Relaxed crystal structures

TlAg2VO4 (I-42m), relaxed in r2SCAN:
{"group": "I-42m", "cell": {"a": 5.824, "c": 7.37}, "sites": [["Tl", "2a", 0, 0, 0], ["Ag", "4d", 0, 0.5, 0.25], ["V", "2b", 0, 0, 0.5], ["O", "8i", 0.1708, 0.1708, 0.3645]]}

Sr2ScVO6 (I4/m), relaxed in r2SCAN:
{"group": "I4/m", "cell": {"a": 5.547, "c": 7.917}, "sites": [["Sr", "4d", 0, 0.5, 0.25], ["Sc", "2b", 0, 0, 0.5], ["V", "2a", 0, 0, 0], ["O", "4e", 0, 0, 0.2377], ["O", "8h", 0.2669, 0.2073, 0]]}

TlCu2VO4 (P-421c), relaxed in r2SCAN:
{"group": "P-42_1c", "cell": {"a": 6.04, "c": 7.032}, "sites": [["V", "2a", 0, 0, 0], ["Tl", "2b", 0, 0, 0.5], ["Cu", "4d", 0, 0.5, 0.1459], ["O", "8e", 0.0764, 0.2141, 0.1478]]}

TlAu2VO4 (P-421c), relaxed in r2SCAN:
{"group": "P-42_1c", "cell": {"a": 6.516, "c": 7.004}, "sites": [["V", "2a", 0, 0, 0], ["Tl", "2b", 0, 0, 0.5], ["Au", "4d", 0, 0.5, 0.1419], ["O", "8e", 0.0505, 0.2017, 0.1504]]}

TlCu2VO4 (P42/nmc), relaxed in r2SCAN:
{"group": "P4_2/nmc", "origin": 2, "cell": {"a": 6.256, "c": 6.963}, "sites": [["Tl", "2a", 0.75, 0.25, 0.75], ["Cu", "4d", 0.25, 0.25, 0.1065], ["V", "2b", 0.75, 0.25, 0.25], ["O", "8g", 0.25, 0.5331, 0.5992]]}

TlCu2VO4 (P-421c), relaxed in PBEsol:
{"group": "P-42_1c", "cell": {"a": 6.053, "c": 6.944}, "sites": [["V", "2a", 0, 0, 0], ["Tl", "2b", 0, 0, 0.5], ["Cu", "4d", 0, 0.5, 0.1469], ["O", "8e", 0.0697, 0.2152, 0.1505]]}

TlCu2VO4 (P42/n), relaxed in r2SCAN:
{"group": "P4_2/n", "origin": 1, "cell": {"a": 5.498, "c": 10.258}, "sites": [["V", "2a", 0, 0, 0], ["Tl", "2b", 0, 0, 0.5], ["Cu", "4c", 0.25, 0.25, 0.25], ["O", "8g", 0.2349, 0.1058, 0.0948]]}

TlCu2VO4 (P42/m), relaxed in r2SCAN:
{"group": "P4_2/m", "cell": {"a": 5.414, "c": 11.029}, "sites": [["V", "2e", 0, 0, 0.25], ["Tl", "2f", 0.5, 0.5, 0.25], ["Cu", "4j", 0.2606, 0.0859, 0], ["O", "8k", 0.2423, 0.1034, 0.1624]]}
